Relaxed surfaces of Mg5Al9InTe20 (I-4)

Miller indices refer to the conventional cell with roughly a = 13.9 Å, c = 11.8 Å. A slab's termination, or an adsorbate's site, needn't be the most stable one. Unless it was free, the lattice is the bulk crystal's, which may come from another functional.

A (211) slab (18 Al, 2 In, 10 Mg and 40 Te atoms), relaxed in r2SCAN+rVV10 with the first 30 atoms held:
70
Lattice="11.4428 0 0 -2.2028 18.0973 0 0 0 24.1704" pbc="T T F"
Te 7.374 2.575 9.987
Te 3.834 13.452 10.013
Te -1.228 17.021 10.001
Te 2.419 6.345 10.056
Te 8.829 9.774 10.055
Mg 5.063 7.013 10.644
Mg 6.454 14.24 10.607
Mg 9.982 3.299 10.695
Mg 0 10.576 10.659
Mg 1.386 17.75 10.689
Te 10.048 6.005 11.406
Te 5.022 9.698 11.43
Te 0.054 13.286 11.359
Te 6.433 16.93 11.387
Te 3.677 2.317 11.514
Te 7.458 12.635 12.657
Te 10.975 1.78 12.827
Te 5.968 5.426 12.765
Te 0.898 8.998 12.791
Te 2.39 16.249 12.826
Al 1.94 2.644 13.445
Al 8.363 6.306 13.402
Al 3.292 9.897 13.405
Al -1.636 13.556 13.356
Al 4.767 17.222 13.403
Te 6.945 1.704 13.917
Te 1.94 5.241 13.879
Te 8.318 8.88 13.937
Te 3.172 12.466 13.896
Te -1.657 16.13 13.907
Te 4.217 3.329 7.006
Te 0.527 14.157 7.148
Te 10.593 6.908 7.186
Te 5.535 10.509 7.212
Te 6.871 17.675 7.177
Te 0.029 2.937 8.285
Al 6.219 4.088 8.313
Te 6.655 6.626 8.308
Te 1.595 10.311 8.314
Te 8.045 13.815 8.277
Te 2.958 17.479 8.336
Al 11.117 0.395 8.399
Al 1.188 7.774 8.385
Al 7.596 11.283 8.435
Al 2.565 14.935 8.401
Al -0.997 14.448 9.244
In 2.604 3.596 9.271
Al 9.066 7.209 9.281
Al 4.014 10.868 9.297
Al 5.377 18.09 9.271
Al 9.371 2.355 14.905
Al 4.354 5.927 14.852
Al -0.699 9.567 14.879
In 5.765 13.144 14.919
Al 0.764 16.774 14.901
Te 2.651 1.239 15.536
Te 9.087 4.922 15.493
Te 4.02 8.479 15.476
Te -1.044 12.133 15.468
Te 5.482 15.889 15.532
Mg 5.103 2.481 15.816
Mg 0.119 6.133 15.759
Mg 7.975 17.037 15.783
Mg 6.509 9.607 15.892
Mg 1.425 13.296 15.852
Te 5.083 4.854 17.022
Te 0.054 8.478 17.03
Te 10.115 1.276 17.062
Te 1.475 15.668 17.061
Te 6.49 11.917 17.217

A (210) slab (36 Al, 4 In, 20 Mg and 80 Te atoms), relaxed in r2SCAN+rVV10:
140
Lattice="11.8733 0 0 0 30.9345 0 0 0 27.1214" pbc="T T F"
Te 10.655 1.655 6.925
Te 10.454 14.2 7.036
Te 10.483 7.862 7.061
Te 10.453 20.343 7.094
Te 10.449 26.565 7.077
Te 7.159 4.652 7.178
Te 7.485 10.776 7.288
Te 7.355 17.013 7.307
Te 7.34 29.38 7.349
Te 7.394 23.181 7.351
In 9.002 3.06 8.52
Al 9.014 9.162 8.646
Al 8.979 15.469 8.635
Al 8.985 21.616 8.699
Al 8.976 27.841 8.674
Mg 11.459 0.331 9.083
Mg 11.256 12.754 9.107
Mg 11.392 18.954 9.141
Mg 11.326 25.146 9.135
Al 6.365 5.809 9.242
Mg 11.465 6.58 9.155
Al 6.526 11.95 9.275
Al 6.435 18.185 9.309
Al 6.436 24.388 9.315
Al 6.375 30.539 9.341
Te 4.402 10.803 10.213
Te 4.25 4.721 10.297
Te 4.328 17.041 10.317
Te 4.26 23.314 10.255
Te 4.244 29.422 10.32
Te 7.608 7.673 10.437
Te 7.621 13.932 10.428
Te 1.508 14.087 10.356
Te 1.677 20.194 10.439
Te 7.536 1.518 10.514
Te 1.626 1.644 10.494
Te 1.636 7.898 10.524
Te 7.554 20.136 10.484
Te 7.6 26.325 10.475
Te 1.578 26.413 10.461
Te 10.269 4.598 10.614
Te 10.194 10.671 10.555
Te 10.163 16.949 10.565
Te 10.236 23.085 10.591
Te 10.211 29.32 10.572
Al 0.045 3.133 11.995
Mg 5.811 3.091 12.014
Mg 5.927 9.246 12.012
Al 11.853 9.293 12.036
Mg 5.946 15.476 12.036
Al 11.858 15.519 11.951
Al 2.976 18.546 12.039
Al 0.088 21.669 11.956
Mg 5.778 21.663 11.988
Al 2.94 24.79 12.027
Mg 5.86 27.846 12.028
Al 0.008 27.886 11.985
Al 2.942 -0.001 12.078
Al 2.959 6.223 12.068
In 2.958 12.396 12.062
Te 10.385 20.043 13.307
Te 10.271 1.601 13.394
Te 10.228 7.73 13.42
Te 10.263 13.977 13.406
Te 7.436 23.396 13.441
Te 10.296 26.315 13.408
Te 7.493 4.754 13.541
Te 1.612 16.851 13.522
Te 1.619 23.091 13.544
Te 1.614 4.53 13.57
Te 7.555 10.937 13.578
Te 7.549 17.177 13.599
Te 1.557 29.274 13.58
Te 7.55 29.498 13.551
Te 4.334 1.492 13.728
Te 4.36 7.713 13.713
Te 1.5 10.632 13.681
Te 4.327 20.051 13.716
Te 4.292 26.297 13.702
Te 4.449 13.984 13.814
Al 8.878 3.095 15.044
Mg 11.748 0.002 15.107
Al 5.944 6.142 15.136
Mg 11.796 6.182 15.094
Al 8.876 9.237 15.095
Mg 11.715 12.365 15.133
Al 8.913 15.482 15.082
Mg 0.009 18.552 15.085
In 8.895 21.632 15.06
Al 5.916 24.735 15.086
Mg 11.864 24.782 15.109
Al 8.896 27.805 15.054
Al 5.982 30.895 15.127
Al 6.025 12.359 15.165
Al 5.921 18.509 15.17
Te 4.275 4.708 16.55
Te 4.3 10.943 16.53
Te 4.332 29.43 16.507
Te 7.563 1.45 16.627
Te 1.599 1.575 16.608
Te 1.664 7.703 16.647
Te 1.617 13.892 16.637
Te 4.226 17.079 16.556
Te 4.258 23.357 16.567
Te 7.572 26.13 16.597
Te 7.515 7.615 16.66
Te 7.614 13.834 16.682
Te 1.684 20.096 16.693
Te 1.672 26.355 16.684
Te 10.181 4.606 16.801
Te 10.264 16.987 16.805
Te 7.444 19.941 16.765
Te 10.187 29.307 16.824
Te 10.197 10.714 16.866
Te 10.338 23.225 16.908
Al 0.438 3.489 17.781
Al 0.5 9.64 17.807
Al 0.498 15.843 17.812
Al 0.589 22.078 17.847
Al 0.429 28.219 17.879
Mg 5.522 2.762 18.039
Mg 5.39 8.882 17.987
Mg 5.455 15.074 17.981
Mg 5.319 21.274 18.015
Mg 5.529 27.448 17.966
Al 3.039 6.187 18.447
Al 3.049 12.412 18.422
Al 3.042 18.559 18.486
Al 3.077 24.866 18.476
In 3.066 0.033 18.601
Te 1.404 4.648 19.772
Te 1.458 10.847 19.77
Te 1.419 17.015 19.814
Te 1.548 23.252 19.833
Te 1.223 29.376 19.943
Te 4.512 7.463 20.044
Te 4.517 13.684 20.028
Te 4.517 19.827 20.086
Te 4.546 26.166 20.06
Te 4.718 1.438 20.197

A (211) slab (18 Al, 2 In, 10 Mg and 40 Te atoms), relaxed in r2SCAN+rVV10 with the first 25 atoms held:
70
Lattice="11.4428 0 0 -2.2028 18.0973 0 0 0 24.7619" pbc="T T F"
Te 8.1 13.78 10.442
Te 0.092 2.908 10.459
Te 6.706 6.572 10.469
Te 1.662 10.244 10.48
Te 3.035 17.419 10.5
Al 7.628 0.051 11.33
In 2.641 3.662 11.337
Al 9.09 7.263 11.349
Al -0.965 14.507 11.307
Al 4.052 10.923 11.36
Te 7.374 2.575 12.036
Te 2.419 6.345 12.105
Te 8.829 9.774 12.105
Te 3.834 13.452 12.063
Te -1.228 17.021 12.05
Mg 9.982 3.299 12.744
Mg 5.063 7.013 12.694
Mg 0 10.576 12.708
Mg 6.454 14.24 12.657
Mg 1.386 17.75 12.738
Te 0.054 13.286 13.408
Te 6.433 16.93 13.437
Te 10.048 6.005 13.456
Te 5.022 9.698 13.48
Te 3.677 2.317 13.563
Te 1.158 0.372 7.634
Te 8.138 3.893 7.588
Te 2.807 7.634 7.606
Te 9.273 11.142 7.622
Te 4.246 14.752 7.642
Mg 9.917 1.998 8.176
Mg -0.477 9.473 8.689
Mg 4.433 5.988 8.844
Te 4.367 3.269 9.107
Mg 5.629 13.146 9.168
Te 0.551 14.187 9.195
Mg 0.48 16.946 9.245
Te -0.751 6.811 9.299
Te 5.637 10.421 9.313
Te 6.926 17.605 9.266
Al 6.882 3.869 9.809
Al 1.718 7.582 9.912
Al 8.154 11.092 9.913
Al 3.039 14.801 9.869
Al 0.071 0.29 9.988
Te 6.001 5.381 14.745
Te 7.481 12.605 14.658
Te 11.011 1.74 14.817
Te 0.933 8.959 14.779
Te 2.421 16.212 14.822
Al 8.386 6.368 15.527
Al 3.318 9.946 15.545
Al -1.625 13.61 15.472
Al 4.79 17.292 15.543
Al 1.969 2.704 15.576
Te 6.795 1.677 16.245
Al 4.073 6.292 16.226
Al -0.99 9.935 16.228
Te -1.799 16.09 16.202
Al 9.086 2.73 16.253
Te 1.803 5.194 16.266
Te 8.187 8.838 16.284
Te 3.009 12.389 16.33
In 5.442 13.552 16.302
Al 0.481 17.167 16.265
Te -0.79 12.149 17.44
Te 2.854 1.251 17.531
Te 9.283 4.929 17.482
Te 4.237 8.486 17.472
Te 5.706 15.951 17.539

A (110) slab (18 Al, 2 In, 10 Mg and 40 Te atoms), relaxed in r2SCAN+rVV10 with the first 45 atoms held:
70
Lattice="11.4428 0 0 -5.2828 10.1504 0 0 0 35.8808" pbc="T T F"
Te 0.686 4.68 12.037
Al 4.052 1.021 12.103
Te 3.546 9.802 12.108
Te 8.1 3.921 12.875
Mg 0 0 13.049
Al 3.08 5.075 13.049
Te -0.261 8.995 13.224
Al -0.965 4.066 13.995
Te 7.058 7.671 13.99
Te 3.834 2.769 14.061
Te 3.035 6.951 14.891
Mg 6.454 3.111 14.987
Al -1.991 8.095 14.993
Te 0.054 1.902 15.103
Te 7.458 0.653 15.843
Te -1.228 5.778 15.979
Al 5.425 7.116 15.983
Te -2.111 9.991 16.794
Al 9.807 1.05 16.93
Mg 1.386 6.019 16.952
Te 6.433 4.952 17.097
In 5.721 0 17.94
Te 2.39 3.601 17.939
Te 5.171 8.858 17.942
Te 9.786 2.917 18.784
Mg -3.663 9.084 18.928
Al 4.767 4.109 18.951
Te 1.474 7.815 19.087
Al 0.728 3.023 19.898
Te -2.67 6.653 19.901
Te 5.499 1.842 20.037
Te 4.742 6.001 20.778
Mg 8.143 2.086 20.894
Al -0.263 7.047 20.888
Te 1.685 0.826 20.99
Te 3.766 9.755 21.82
Te 0.466 4.727 21.891
Al 7.132 6.096 21.885
Te -0.263 8.997 22.657
Al 0 0 22.832
Mg 3.08 5.075 22.832
Te 8.102 3.92 23.006
Te 3.978 2.596 23.772
Te 6.914 7.844 23.843
Al 2.115 9.141 23.778
Te 5.514 8.372 8.273
Mg 9.101 0.32 8.531
Te 9.414 2.875 8.976
Te 1.401 8.812 9.059
Te -2.418 6.722 9.512
Al -3.798 8.734 9.77
Te 5.734 1.448 10.091
Al 3.731 7.962 10.257
Te 1.649 0.899 10.918
Te 4.504 5.631 10.97
Al 8.216 2.035 11.054
Mg -0.276 7.198 11.104
Te -0.134 1.871 24.634
Al 6.385 3.065 24.766
Mg -1.92 8.356 24.825
Te 3.094 6.952 24.941
Te 7.44 0.76 25.662
Al 2.199 2.052 25.718
Al 1.19 5.675 26.137
Te -1.263 6.063 26.229
Te -2.257 10.095 27.02
Mg 5.173 1.601 27.074
In 9.535 3.149 27.143
Te 6.34 4.124 27.13
Te 2.021 3.809 27.649

A (212) slab (45 Al, 5 In, 25 Mg and 100 Te atoms), relaxed in r2SCAN+rVV10 with the first 35 atoms held:
175
Lattice="18.2308 0 0 7.7328 29.0987 0 0 0 23.2593" pbc="T T F"
Te 5.334 0.23 11.469
Te 3.245 6.109 11.471
Te 19.331 11.85 11.454
Te 17.222 17.719 11.513
Te 14.99 23.581 11.506
Te 13.555 3.241 11.615
Al 1.758 3.947 11.648
Mg 9.812 6.832 11.599
Te 11.44 9.11 11.644
Al 3.636 11.166 11.639
Mg 21.775 24.295 11.628
Al 11.569 27.17 11.611
Te 9.005 27.697 11.628
Mg 11.881 0.998 11.665
Al 5.769 5.382 11.681
Te 7.134 7.634 11.731
Al 17.839 9.696 11.716
Mg 7.64 12.6 11.714
Te 4.968 13.437 11.741
Al 15.747 15.547 11.665
Te 13.187 16.14 11.738
Al 19.758 17.026 11.662
Mg 5.53 18.461 11.719
Te 21.091 19.296 11.724
Te 7.216 20.695 11.678
Al 13.591 21.375 11.685
In 17.68 22.822 11.665
Te 19.141 25.209 11.739
Te 23.386 26.582 11.684
Al 15.594 28.614 11.678
Te 9.197 1.784 11.791
Te 17.411 4.461 11.799
Te 15.283 10.312 11.806
Te 9.355 14.8 11.788
Te 11.028 21.955 11.784
Te 19.246 11.842 6.512
Te 5.002 0.095 6.699
Te 2.921 5.935 6.704
Te 16.966 17.549 6.701
Te 14.898 23.377 6.659
Te 17.273 4.539 7.22
Te 7.084 7.747 7.239
Te 15.071 10.396 7.202
Te 9.056 14.704 7.159
Te 13.113 16.159 7.169
Te 21.207 19.312 7.219
Te 11.021 22.029 7.186
Te 19.057 25.243 7.216
Te 8.875 27.758 7.153
Te 9.18 1.882 7.284
Te 13.204 3.147 7.34
Te 5.056 13.648 7.253
Te 11.028 8.96 7.394
Te 6.945 20.585 7.367
Te 23.013 26.415 7.408
Al 1.574 4.237 7.848
In 17.814 10.058 7.801
Mg 3.429 11.602 7.792
Al 15.628 15.84 7.841
Al 13.547 21.708 7.842
Mg 17.404 23.223 7.783
Al 11.399 27.469 7.817
Mg 5.401 5.772 7.893
Mg 19.455 17.389 7.853
Mg 15.206 29.017 7.899
Al 11.397 14.371 7.964
Al 15.571 2.762 8.06
Al 13.418 8.601 8.062
Al 9.334 20.251 8.053
Al 7.164 26.029 8.079
Te 10.185 5.338 9.28
Te 8.068 11.209 9.342
Te 5.821 17.085 9.316
Te 22.151 22.804 9.296
Te 20.046 28.689 9.303
Al 6.674 8.942 9.418
Al 4.509 14.78 9.439
Al 20.737 20.551 9.367
Al 18.643 26.43 9.401
Mg 0.741 0.277 9.479
Te 2.429 2.485 9.524
Al 8.769 3.087 9.456
Al 12.644 4.535 9.466
Al 10.529 10.4 9.496
Te 16.423 14.084 9.542
In 8.399 16.123 9.457
Mg 12.693 17.743 9.511
Te 18.144 21.136 9.476
Al 6.371 21.971 9.489
Te 12.282 25.727 9.488
Al 22.493 27.846 9.514
Mg 16.813 6.066 9.596
Te 4.083 9.585 9.597
Mg 14.694 11.902 9.585
Te 14.359 19.97 9.555
Mg 10.551 23.557 9.554
Te 16.292 0.955 9.688
Te 6.185 3.76 9.667
Te 14.131 6.77 9.672
Te 18.581 8.194 9.662
Te 12.018 12.63 9.706
Te 20.146 15.379 9.655
Te 10.039 18.477 9.708
Te 7.858 24.203 9.7
Te 16.041 27.012 9.651
Te 14.501 6.77 13.533
Te 12.41 12.641 13.532
Te 16.467 1.003 13.572
Te 10.26 18.394 13.555
Te 8.128 24.274 13.552
Al 12.951 4.7 13.732
Te 10.343 5.078 13.744
Te 6.58 4.096 13.827
Te 4.468 9.852 13.76
Al 10.889 10.557 13.785
Te 20.585 15.701 13.776
Al 8.732 16.32 13.836
Al 6.618 22.177 13.774
Te 16.36 27.286 13.816
Al 22.725 28.001 13.807
Mg 4.912 1.739 13.873
Te 2.287 2.722 13.909
Al 17.078 6.062 13.938
Mg 2.741 7.542 13.91
Te 8.261 10.937 13.93
Al 14.987 11.932 13.932
Mg 18.9 13.352 13.863
Te 16.235 14.248 13.89
Te 6.12 16.772 13.921
Al 12.855 17.715 13.896
Te 14.075 20.048 13.901
Te 18.495 21.4 13.943
Te 22.232 22.606 13.858
Al 10.719 23.582 13.906
Te 11.958 25.907 13.881
Te 20.109 28.435 13.904
In 0.994 0.238 13.961
Te 18.301 8.401 13.952
Mg 16.736 19.121 13.972
Mg 14.616 24.986 13.967
Mg 14.093 8.776 15.347
Mg 9.823 20.419 15.338
Al 7.797 0.033 15.43
Al 11.785 1.332 15.406
Mg 16.06 2.941 15.439
In 9.661 7.125 15.447
Al 3.641 11.686 15.392
Al 7.66 12.926 15.437
Mg 11.927 14.577 15.395
Al 19.74 17.495 15.441
Al 5.524 18.776 15.413
Al 21.603 24.577 15.381
Al 5.628 5.853 15.474
Al 17.602 23.27 15.484
Mg 7.677 26.136 15.502
Te 13.331 3.332 15.996
Te 11.401 9.224 16.021
Te 7.093 20.762 15.989
Te 23.164 26.555 16.01
Te 9.206 14.917 16.063
Te 13.367 16.663 16.142
Te 5.472 0.389 16.178
Te 17.528 5.005 16.196
Te 3.293 6.168 16.204
Te 15.476 10.875 16.178
Te 19.555 12.031 16.162
Te 11.202 22.523 16.155
Te 15.282 23.631 16.241
Te 17.432 17.791 16.258
Te 19.356 24.913 16.439
Te 9.115 28.174 16.379
Te 9.538 1.629 16.479
Te 5.397 13.251 16.463
Te 21.498 19.103 16.452
Te 7.27 7.455 16.624

A (130) slab (27 Al, 3 In, 15 Mg and 60 Te atoms), relaxed in r2SCAN+rVV10 with the first 35 atoms held:
105
Lattice="11.8733 0 0 -5.9367 21.874 0 0 0 25.6334" pbc="T T F"
Te -1.618 21.795 11.545
Te 10.293 4.293 11.613
Te 4.427 8.549 11.613
Te -1.634 13.068 11.578
Te 4.283 17.422 11.63
Al 2.962 2.174 11.671
Al 8.912 6.533 11.714
In 2.968 10.937 11.7
Al -2.962 15.341 11.687
Al 2.962 19.7 11.729
Te 4.283 4.452 11.771
Te -1.634 8.806 11.823
Te 4.427 13.325 11.788
Te -1.58 17.581 11.788
Te 10.255 0.079 11.856
Te 7.446 2.275 13.687
Te 1.618 6.718 13.809
Te 7.571 11.06 13.832
Te 1.58 15.399 13.806
Te -4.283 19.757 13.811
Te 1.634 2.065 13.944
Mg 0.071 4.387 13.871
Al 5.888 4.372 13.853
Mg 6.008 8.737 13.905
Al -0.049 8.752 13.923
Mg -0.071 13.142 13.9
Al 5.985 13.159 13.885
Al 0 17.499 13.888
Mg 5.937 17.499 13.888
Al -5.888 21.839 13.891
Mg -0.071 21.857 13.875
Te 7.555 6.407 13.967
Te 7.59 15.241 13.965
Te 1.58 19.599 13.969
Te 1.509 10.85 14.089
Te -1.655 8.693 7.041
Te 4.324 4.347 7.107
Te 4.366 13.037 7.116
Te -1.444 17.282 7.061
Te 4.313 21.827 7.096
Te 4.529 0.227 7.332
Te 10.367 4.445 7.37
Te 4.419 8.83 7.426
Te -1.603 13.205 7.354
Te 4.368 17.536 7.403
In -2.426 19.623 7.818
Al 9.426 2.139 7.899
Al 3.471 6.519 7.927
Al -2.481 10.868 7.876
Al 3.483 15.202 7.919
Mg 5.869 4.38 9.328
Mg -0.164 8.715 9.304
Mg 5.941 13.137 9.315
Mg 0.008 17.461 9.341
Al 5.979 0.067 9.436
Al 0.002 4.393 9.444
Te 1.467 11.005 9.368
Al -0.059 13.139 9.404
Mg 5.811 21.87 9.353
Te 1.555 2.266 9.487
Te 7.559 6.629 9.494
Al 5.987 8.744 9.454
Te 7.519 15.463 9.493
Al 5.881 17.531 9.475
Te 1.587 19.801 9.52
Te 7.528 2.167 9.721
Te 1.522 6.525 9.691
Te 7.514 10.867 9.712
Te 1.565 15.185 9.716
Te -4.464 19.632 9.778
In 8.973 2.208 16.005
Te 4.294 4.311 15.986
Al 3.033 6.618 16.009
Te 4.339 13.044 15.978
Al 3.014 15.315 15.999
Te -1.586 17.403 16.025
Al -2.91 19.671 16.039
Te -1.649 8.664 16.058
Al -2.927 10.964 16.057
Te 4.45 21.67 16.058
Te 4.358 8.919 16.229
Te 4.325 17.63 16.246
Te 4.306 0.129 16.276
Te 10.386 4.647 16.268
Te -1.637 13.286 16.299
Mg 0.615 0.247 17.723
Mg 0.499 9.012 17.7
Mg 0.505 17.736 17.732
Al 0.52 4.283 17.822
Mg 6.285 4.578 17.821
Al 6.343 8.608 17.837
Al 0.42 12.988 17.819
Mg 6.364 13.333 17.771
Al 6.342 17.345 17.827
Al 0.372 21.747 17.885
Te 1.755 6.548 18.346
Te 1.702 15.231 18.32
Te 7.604 10.855 18.364
Te -4.225 19.569 18.354
Te 7.509 2.123 18.475
Te 1.479 2.391 19.111
Te 7.283 6.712 19.128
Te 1.415 11.117 19.106
Te 7.296 15.462 19.128
Te 1.403 19.859 19.12
